Relaxed point defects in TaNb2W2 (Cmcm)

Each is one defect in a periodic cell, named by the atoms that it adds and removes. Nearby atoms may have rearranged, and its site needn't be the most stable one. Unless it was free, the lattice is the bulk crystal's, which may come from another functional.

Yb in place of one Ta atom (Nb24Ta11W24Yb, net moment 0.8 μB), relaxed in r2SCAN:
60
Lattice="-9.7071 0 0 3.2357 0 9.198 8.0893 11.445 0" pbc="T T T"
W -8.059 1.095 1.148
Ta -3.25 3.365 1.15
Yb 0 3.457 1.149
Nb -4.852 5.776 1.148
Nb -1.65 5.846 1.15
Nb 1.645 5.849 1.15
W -3.237 8.035 1.149
W 3.238 8.032 1.15
Nb -1.616 10.305 1.149
Nb 4.851 10.288 1.149
W -4.854 1.119 1.15
W -1.65 1.088 1.153
Ta -6.456 3.368 1.15
W -0.001 8.05 1.151
Nb 1.62 10.295 1.151
Nb -0.002 1.144 3.446
W -4.854 3.4 3.449
Nb 3.237 5.669 3.446
Nb -6.47 1.133 3.451
Nb -3.235 1.125 3.45
W -1.654 3.411 3.501
W 1.653 3.413 3.503
Nb -3.236 5.664 3.453
Nb 0.001 5.673 3.472
Ta -1.618 8.069 3.454
Ta 1.618 8.068 3.457
Ta 4.851 8.055 3.457
W 0 10.319 3.453
W 3.238 10.31 3.455
W 6.473 10.311 3.451
W -4.855 1.116 5.746
W 1.617 1.121 5.75
Ta -3.234 3.372 5.748
Ta 3.242 3.376 5.746
Nb 1.617 5.787 5.749
Nb 4.854 5.782 5.741
W 0 8.041 5.749
W 6.472 8.035 5.747
Nb 4.854 10.295 5.749
Nb 8.088 10.304 5.742
W -1.617 1.116 5.752
Ta -0.003 3.375 5.752
Nb -1.616 5.785 5.755
W 3.236 8.036 5.751
Nb 1.618 10.307 5.753
Nb -3.236 1.131 8.048
Nb 0 1.127 8.048
W -1.618 3.402 8.049
W 1.581 3.413 7.993
W 4.89 3.413 7.995
Nb 0 5.668 8.049
Nb 3.237 5.671 8.026
Nb 6.471 5.666 8.046
Ta 1.617 8.071 8.043
Ta 4.853 8.065 8.043
Ta 8.086 8.057 8.039
W 3.235 10.318 8.045
W 6.473 10.31 8.042
W 9.707 10.313 8.045
Nb 3.236 1.144 8.052

Yb in place of one Nb atom (Nb23Ta12W24Yb), relaxed in r2SCAN:
60
Lattice="-9.7071 0 0 3.2357 0 9.198 8.0893 11.445 0" pbc="T T T"
W -8.09 1.122 1.15
W -1.621 1.127 1.15
Ta -0.022 3.331 1.149
Nb -4.857 5.792 1.149
Nb -1.614 5.785 1.149
W -3.236 8.041 1.149
W -0.037 8.097 1.149
Nb -1.623 10.312 1.147
Nb 1.616 10.318 1.15
W -4.851 1.128 1.152
Ta -6.444 3.338 1.152
Ta -3.236 3.379 1.15
Yb 1.616 5.774 1.151
W 3.271 8.107 1.15
Nb 4.858 10.322 1.15
Nb -3.24 5.666 3.448
Ta 1.617 8.075 3.441
Nb -6.47 1.138 3.459
Nb -3.234 1.145 3.458
Nb -0.001 1.136 3.456
W -4.85 3.409 3.454
W -1.62 3.402 3.453
W 1.618 3.401 3.452
Nb -0.025 5.643 3.499
Nb 3.269 5.646 3.489
Ta -1.62 8.071 3.452
Ta 4.852 8.074 3.452
W 0.002 10.318 3.455
W 3.236 10.32 3.457
W 6.471 10.315 3.457
W 1.617 1.125 5.745
Ta -3.235 3.376 5.748
Ta 3.237 3.375 5.749
Nb -1.618 5.783 5.749
Nb 1.612 5.777 5.739
W 0 8.036 5.749
W 3.236 8.03 5.749
W 6.471 8.038 5.749
Nb 1.618 10.299 5.744
Nb 8.089 10.307 5.748
W -4.854 1.124 5.753
W -1.619 1.125 5.75
Ta 0.001 3.375 5.75
Nb 4.859 5.782 5.758
Nb 4.854 10.302 5.753
Nb -3.235 1.139 8.042
Nb 0.002 1.147 8.041
Nb 3.233 1.134 8.039
W -1.615 3.409 8.045
W 1.616 3.403 8.045
W 4.852 3.401 8.045
Nb 3.204 5.645 8.005
Nb 6.499 5.646 8.002
Ta 1.616 8.068 8.044
Ta 8.088 8.078 8.045
W 3.237 10.316 8.039
W 6.471 10.324 8.042
W 9.707 10.314 8.04
Nb 0.002 5.666 8.05
Ta 4.852 8.075 8.056

Yb in place of one W atom (Nb24Ta12W23Yb), relaxed in r2SCAN:
60
Lattice="-9.7071 0 0 3.2357 0 9.198 8.0893 11.445 0" pbc="T T T"
W -4.852 1.13 1.149
Ta -6.422 3.437 1.148
Nb -1.627 5.796 1.148
Nb 1.616 5.781 1.15
W -3.237 8.028 1.149
W 0.001 8.019 1.149
Nb 1.66 10.239 1.148
Yb -8.091 1.086 1.15
W -1.62 1.129 1.152
Ta -3.234 3.391 1.15
Ta -0.048 3.434 1.151
Nb -4.845 5.8 1.15
W 3.236 8.031 1.152
Nb -1.659 10.237 1.151
Nb 4.854 10.303 1.15
Nb -3.236 1.144 3.448
W 1.618 3.407 3.443
W -0.001 10.311 3.445
Nb -6.429 1.143 3.497
Nb -0.041 1.144 3.498
W -4.851 3.426 3.45
W -1.619 3.422 3.453
Nb -3.237 5.668 3.459
Nb 0 5.667 3.453
Nb 3.24 5.668 3.454
Ta -1.619 8.059 3.458
Ta 1.618 8.057 3.456
Ta 4.853 8.068 3.458
W 3.238 10.31 3.454
W 6.472 10.309 3.453
W -4.854 1.132 5.749
W 1.616 1.131 5.747
Ta -3.234 3.392 5.742
Ta 3.237 3.389 5.748
Nb -1.617 5.787 5.748
Nb 1.619 5.78 5.743
W 0 8.035 5.741
Nb 1.618 10.294 5.748
Nb 4.854 10.297 5.743
W -1.619 1.134 5.75
Ta 0.001 3.392 5.756
Nb 4.853 5.779 5.754
W 3.236 8.031 5.754
W 6.472 8.029 5.752
Nb 8.088 10.298 5.755
Nb -3.196 1.145 8.001
Nb 3.193 1.141 8
W -1.616 3.429 8.047
W 1.614 3.421 8.045
Nb -0.001 5.669 8.038
Nb 3.233 5.663 8.043
Nb 6.474 5.67 8.044
Ta 1.615 8.058 8.039
Ta 4.852 8.057 8.042
Ta 8.088 8.069 8.041
W 6.471 10.312 8.045
W 9.706 10.309 8.043
Nb 0.002 1.145 8.05
W 4.855 3.406 8.053
W 3.238 10.311 8.051
